Relaxed structures: P21/m Pt6Si5(001) on Pbcn W2C(101)

2 cells of Pt6Si5(001) on 1 of W2C(101), with [100] along [010]; the film is strained by −0.4% and −1.8% in the plane and +1.0% along its normal. The learned potential PET-MAD placed the film on the substrate, for up to three pairs of terminations. DFT then relaxed up to 6 Å on each side of the interface, with the rest of the substrate held and the rest of the film rigid, and the same atoms of each slab alone.

The interface (14 C, 24 Pt, 20 Si and 28 W atoms), relaxed in r2SCAN+rVV10:
86
Lattice="6.063 0 0 0 7.0081 0 0 0 40.32" pbc="T T F"
C 2.151 1.391 6.647
C 0.673 4.933 6.798
W 0.808 2.894 6.861
W 0.758 6.919 7.199
W 3.597 0.171 7.353
W 2.331 4.923 8.256
W 5.308 4.829 8.386
C 3.792 3.446 8.456
C 5.316 6.939 8.586
W 2.308 2.037 8.801
W 5.318 2.058 8.769
W 3.797 6.783 10.017
W 0.769 6.781 10.065
C 0.747 1.851 10.296
C 2.289 5.332 10.306
W 0.733 3.931 10.569
W 3.775 3.883 10.636
W 2.287 1.732 11.755
W 5.318 1.69 11.802
C 3.766 0.271 12.061
C 5.329 3.775 12.061
W 5.318 5.861 12.32
W 2.287 5.818 12.368
W 0.76 3.59 13.523
W 3.791 3.637 13.498
C 2.304 2.166 13.79
C 0.739 5.692 13.799
W 3.802 0.709 14.142
W 0.735 0.774 14.109
W 2.284 5.555 15.248
W 5.339 5.538 15.29
C 3.781 4.12 15.544
C 5.296 0.576 15.663
W 2.347 2.596 15.825
W 5.337 2.681 15.762
W 0.851 0.453 17.022
W 3.712 0.511 17.113
C 0.753 2.519 17.287
W 0.748 4.57 17.402
C 2.293 6.032 17.369
W 3.776 4.669 17.564
Pt 5.057 2.448 18.506
W 2.306 2.518 18.679
Pt 5.634 6.121 19.201
Si 1.331 0.574 19.887
Si 1.323 4.49 19.946
Pt 3.759 0.742 20.141
Pt 3.84 4.262 20.197
Pt 2.064 2.497 21.503
Pt 2.108 6.002 21.661
Pt 5.952 0.735 21.952
Si 4.383 2.474 21.961
Pt 5.973 4.213 22.015
Si 4.422 5.981 21.988
Si 1.722 0.756 23.427
Si 1.751 4.242 23.45
Pt 3.24 2.484 24.165
Pt 3.264 6.015 24.209
Si 5.164 0.74 24.266
Si 5.147 4.247 24.285
Pt 1.591 0.741 25.825
Pt 1.591 4.245 25.825
Pt 5.37 2.487 25.92
Pt 5.37 5.992 25.92
Si 3.03 2.499 26.736
Si 3.03 6.003 26.736
Si 6.042 0.762 27.617
Si 6.042 4.266 27.617
Pt 2.271 0.732 28.578
Pt 4.662 2.525 28.643
Pt 2.271 4.236 28.578
Pt 4.662 6.029 28.643
Si 0.924 2.489 29.628
Si 0.924 5.993 29.628
Si 3.883 0.744 30.533
Si 3.883 4.248 30.533
Pt 5.331 2.495 31.31
Pt 5.331 5.999 31.31
Pt 1.613 0.747 31.375
Pt 1.613 4.251 31.375
Pt 3.768 0.742 33.108
Si 1.834 2.494 33.124
Pt 3.768 4.246 33.108
Si 1.834 5.998 33.124
Si 5.41 2.489 33.69
Si 5.41 5.993 33.69

The strained slab of P21/m Pt6Si5(001) alone (24 Pt and 20 Si atoms), relaxed in r2SCAN+rVV10:
44
Lattice="6.063 0 0 0 7.0081 0 0 0 28" pbc="T T F"
Si 1.472 0.758 6.946
Si 1.472 4.262 6.946
Pt 6.016 2.51 7.075
Pt 6.016 6.014 7.075
Pt 3.737 0.756 7.5
Pt 3.737 4.262 7.5
Pt 1.987 2.51 9.012
Pt 1.986 6.014 9.012
Si 4.302 2.509 9.143
Si 4.302 6.013 9.145
Pt 5.849 0.757 9.37
Pt 5.849 4.261 9.37
Si 1.686 0.758 10.764
Si 1.686 4.262 10.764
Pt 3.226 2.512 11.524
Pt 3.226 6.016 11.524
Si 5.087 0.756 11.603
Si 5.087 4.26 11.603
Pt 1.569 0.756 13.148
Pt 1.569 4.26 13.148
Pt 5.347 2.502 13.243
Pt 5.347 6.006 13.243
Si 3.007 2.513 14.059
Si 3.007 6.018 14.059
Si 6.02 0.776 14.94
Si 6.02 4.28 14.94
Pt 2.249 0.746 15.902
Pt 2.249 4.25 15.902
Pt 4.64 2.539 15.967
Pt 4.64 6.043 15.967
Si 0.902 2.503 16.952
Si 0.902 6.008 16.952
Si 3.861 0.758 17.856
Si 3.861 4.262 17.856
Pt 5.309 2.509 18.633
Pt 5.309 6.013 18.633
Pt 1.591 0.761 18.699
Pt 1.591 4.265 18.699
Pt 3.746 0.756 20.432
Si 1.812 2.508 20.447
Pt 3.746 4.26 20.432
Si 1.812 6.012 20.447
Si 5.388 2.503 21.013
Si 5.388 6.007 21.013

The interface (14 C, 24 Pt, 20 Si and 28 W atoms), relaxed in r2SCAN+rVV10:
86
Lattice="6.063 0 0 0 7.0081 0 0 0 40.32" pbc="T T F"
C 2.153 1.504 6.927
W 3.8 2.775 7.074
C 0.709 5.002 7.149
W 0.66 2.984 7.154
W 0.856 6.998 7.585
W 3.634 0.186 7.702
W 2.312 4.924 8.571
W 5.313 4.869 8.712
C 5.327 6.933 8.947
C 3.771 3.426 8.966
W 2.248 1.967 9.247
W 5.353 2.012 9.201
W 0.76 6.766 10.44
W 3.778 6.793 10.402
C 0.743 1.848 10.732
C 2.295 5.332 10.668
W 0.746 3.945 10.957
W 3.785 3.887 11.005
W 2.287 1.732 12.144
W 5.318 1.69 12.191
C 3.766 0.271 12.451
C 5.329 3.775 12.451
W 5.318 5.861 12.71
W 2.287 5.818 12.757
W 0.749 3.586 13.906
W 3.769 3.66 13.879
C 2.305 2.189 14.229
C 0.748 5.694 14.18
W 3.782 0.714 14.524
W 0.745 0.775 14.491
W 2.314 5.56 15.609
W 5.363 5.527 15.656
C 5.294 0.583 15.998
C 3.811 4.125 15.953
W 5.331 2.682 16.172
W 2.368 2.629 16.29
W 0.84 0.467 17.344
W 3.675 0.421 17.372
C 0.709 2.525 17.654
C 2.246 5.972 17.696
W 0.73 4.566 17.812
W 3.877 4.661 17.973
Si 3.341 2.427 18.881
Pt 5.644 2.583 19.46
Pt 5.511 6.534 19.468
Pt 1.802 0.996 20.02
Si 3.237 6.156 20.135
Pt 2.201 4.066 20.281
Si 6.032 4.552 20.876
Si 5.918 1.091 21.437
Pt 4.465 3.037 22.025
Si 2.95 1.085 22.068
Pt 4.628 6.136 22.132
Si 2.355 4.543 22.578
Pt 0.059 1.075 23.812
Pt 2.495 6.539 23.845
Pt 2.489 2.58 23.904
Pt 0.183 4.543 23.852
Si 4.772 2.808 24.718
Si 4.772 6.312 24.718
Si 1.759 1.041 25.599
Si 1.759 4.545 25.599
Pt 5.531 1.071 26.56
Pt 3.139 2.782 26.625
Pt 5.531 4.575 26.56
Pt 3.139 6.286 26.625
Si 0.841 2.812 27.584
Si 0.841 6.316 27.584
Si 3.888 1.046 28.465
Si 3.888 4.55 28.465
Pt 0.201 1.046 29.291
Pt 0.201 4.55 29.291
Pt 2.447 2.801 29.389
Pt 2.447 6.305 29.389
Pt 4.127 1.05 30.918
Pt 4.127 4.554 30.918
Si 5.916 2.803 30.984
Si 5.916 6.307 30.984
Si 2.573 2.801 31.842
Si 2.573 6.306 31.842
Pt 0.581 2.806 33.216
Pt 0.581 6.31 33.216
Si 5.111 1.052 33.27
Si 5.111 4.557 33.27
Pt 2.791 1.048 33.413
Pt 2.791 4.552 33.413

The strained slab of P21/m Pt6Si5(001) alone (24 Pt and 20 Si atoms), relaxed in r2SCAN+rVV10:
44
Lattice="6.063 0 0 0 7.0081 0 0 0 26.88" pbc="T T F"
Pt 5.901 2.822 6.69
Si 3.572 2.873 6.727
Si 3.571 6.384 6.727
Pt 5.901 6.436 6.69
Pt 2.051 1.125 6.806
Pt 2.059 4.628 6.835
Si 0.063 4.629 8.189
Si 0.074 1.125 8.278
Si 2.903 1.125 9.011
Pt 4.514 2.97 9.118
Pt 4.514 6.286 9.117
Si 2.631 4.628 9.16
Pt 0.068 1.127 10.65
Pt 0.165 4.632 10.648
Pt 2.367 2.784 10.744
Pt 2.367 6.478 10.74
Si 4.742 2.883 11.571
Si 4.742 6.387 11.571
Si 1.73 1.116 12.452
Si 1.73 4.62 12.452
Pt 5.501 1.146 13.413
Pt 5.501 4.65 13.413
Pt 3.11 2.857 13.478
Pt 3.11 6.361 13.478
Si 0.812 2.887 14.437
Si 0.812 6.391 14.437
Si 3.858 1.121 15.318
Si 3.858 4.625 15.318
Pt 0.171 1.121 16.143
Pt 0.171 4.625 16.143
Pt 2.417 2.876 16.241
Pt 2.417 6.38 16.241
Pt 4.097 1.125 17.771
Si 5.886 2.878 17.837
Pt 4.097 4.629 17.771
Si 5.886 6.382 17.837
Si 2.543 2.876 18.695
Si 2.543 6.38 18.695
Si 5.081 1.128 20.123
Pt 0.552 2.881 20.069
Si 5.081 4.632 20.123
Pt 0.552 6.385 20.069
Pt 2.761 1.123 20.266
Pt 2.761 4.627 20.266

The interface (14 C, 24 Pt, 20 Si and 28 W atoms), relaxed in r2SCAN+rVV10:
86
Lattice="6.063 0 0 0 7.0081 0 0 0 40.32" pbc="T T F"
C 2.151 1.391 6.802
W 0.808 2.894 7.016
C 0.673 4.933 6.953
W 0.758 6.919 7.354
W 3.597 0.171 7.509
W 2.331 4.923 8.412
W 5.308 4.829 8.541
C 3.792 3.446 8.611
C 5.316 6.939 8.742
W 5.318 2.058 8.925
W 2.308 2.037 8.956
W 0.769 6.781 10.22
W 3.797 6.783 10.172
C 0.747 1.851 10.451
C 2.289 5.332 10.461
W 0.733 3.931 10.725
W 3.775 3.883 10.792
W 2.287 1.732 11.91
W 5.318 1.69 11.958
C 3.766 0.271 12.217
C 5.329 3.775 12.217
W 2.287 5.818 12.523
W 5.318 5.861 12.476
W 0.736 3.586 13.704
W 3.782 3.629 13.657
C 0.739 5.691 13.946
C 2.301 2.173 13.962
W 3.785 0.711 14.282
W 0.756 0.777 14.274
W 5.334 5.52 15.43
W 2.313 5.559 15.364
C 3.814 4.113 15.743
C 5.289 0.623 15.755
W 2.308 2.658 16.015
W 5.402 2.745 15.989
W 3.726 0.432 17.183
W 0.732 0.46 17.157
C 2.253 6.029 17.42
C 0.722 2.492 17.56
W 0.798 4.555 17.582
W 3.724 4.588 17.812
W 2.481 2.2 18.673
Si 5.258 1.153 19.144
Si 5.501 4.938 19.61
Si 2.048 4.677 19.933
Pt 3.763 6.564 20.025
Pt 4.311 2.972 20.257
Si 1.547 1.012 20.602
Pt 1.82 3.132 21.742
Pt 5.514 1.075 21.851
Pt 1.807 6.126 21.929
Pt 5.481 4.743 21.978
Si 4.087 2.893 22.739
Si 4.031 6.397 22.766
Si 1.062 1.05 23.584
Si 1.072 4.553 23.704
Pt 4.799 1.071 24.572
Pt 2.418 2.758 24.577
Pt 4.794 4.563 24.633
Pt 2.431 6.348 24.658
Si 0.134 2.824 25.602
Si 0.134 6.328 25.602
Si 3.18 1.086 26.483
Si 3.18 4.59 26.483
Pt 5.524 1.101 27.301
Pt 5.524 4.605 27.301
Pt 1.741 2.844 27.392
Pt 1.741 6.348 27.392
Pt 3.435 1.085 28.994
Si 5.309 2.836 28.954
Pt 3.435 4.589 28.994
Si 5.309 6.34 28.954
Si 1.94 2.836 29.807
Si 1.94 6.34 29.807
Pt 0.025 2.839 31.166
Pt 0.025 6.343 31.166
Pt 2.244 1.085 31.539
Si 4.553 1.088 31.472
Pt 2.244 4.589 31.539
Si 4.553 4.592 31.472
Pt 3.945 2.839 33.071
Pt 3.945 6.343 33.071
Pt 0.131 1.092 33.5
Pt 0.131 4.596 33.5
Si 1.658 2.844 33.55
Si 1.658 6.348 33.55

The strained slab of P21/m Pt6Si5(001) alone (24 Pt and 20 Si atoms), relaxed in r2SCAN+rVV10:
44
Lattice="6.063 0 0 0 7.0081 0 0 0 28" pbc="T T F"
Si 5.578 1.107 6.994
Si 5.58 4.614 7.056
Si 2.095 4.614 7.393
Pt 3.973 2.795 7.598
Pt 3.967 6.429 7.601
Si 1.839 1.104 7.769
Pt 1.755 3.057 9.257
Pt 1.754 6.169 9.269
Pt 5.508 1.107 9.431
Pt 5.411 4.611 9.421
Si 4.007 2.846 10.181
Si 4.008 6.373 10.183
Si 1.08 1.097 11.07
Si 1.026 4.602 11.127
Pt 4.787 1.091 12.092
Pt 2.407 2.829 12.089
Pt 4.772 4.595 12.104
Pt 2.408 6.37 12.093
Si 0.113 2.847 13.073
Si 0.113 6.351 13.073
Si 3.159 1.109 13.954
Si 3.159 4.613 13.954
Pt 5.503 1.124 14.773
Pt 5.503 4.628 14.773
Pt 1.72 2.867 14.864
Pt 1.72 6.371 14.864
Si 5.289 2.86 16.425
Si 5.289 6.364 16.425
Pt 3.414 1.108 16.465
Pt 3.414 4.612 16.465
Si 1.919 2.86 17.278
Si 1.919 6.364 17.278
Pt 0.004 2.862 18.637
Pt 0.004 6.366 18.637
Si 4.532 1.111 18.944
Si 4.532 4.616 18.944
Pt 2.223 1.108 19.01
Pt 2.223 4.612 19.01
Pt 3.924 2.863 20.542
Pt 3.924 6.367 20.542
Pt 0.11 1.115 20.971
Si 1.637 2.867 21.021
Pt 0.11 4.619 20.971
Si 1.637 6.371 21.021
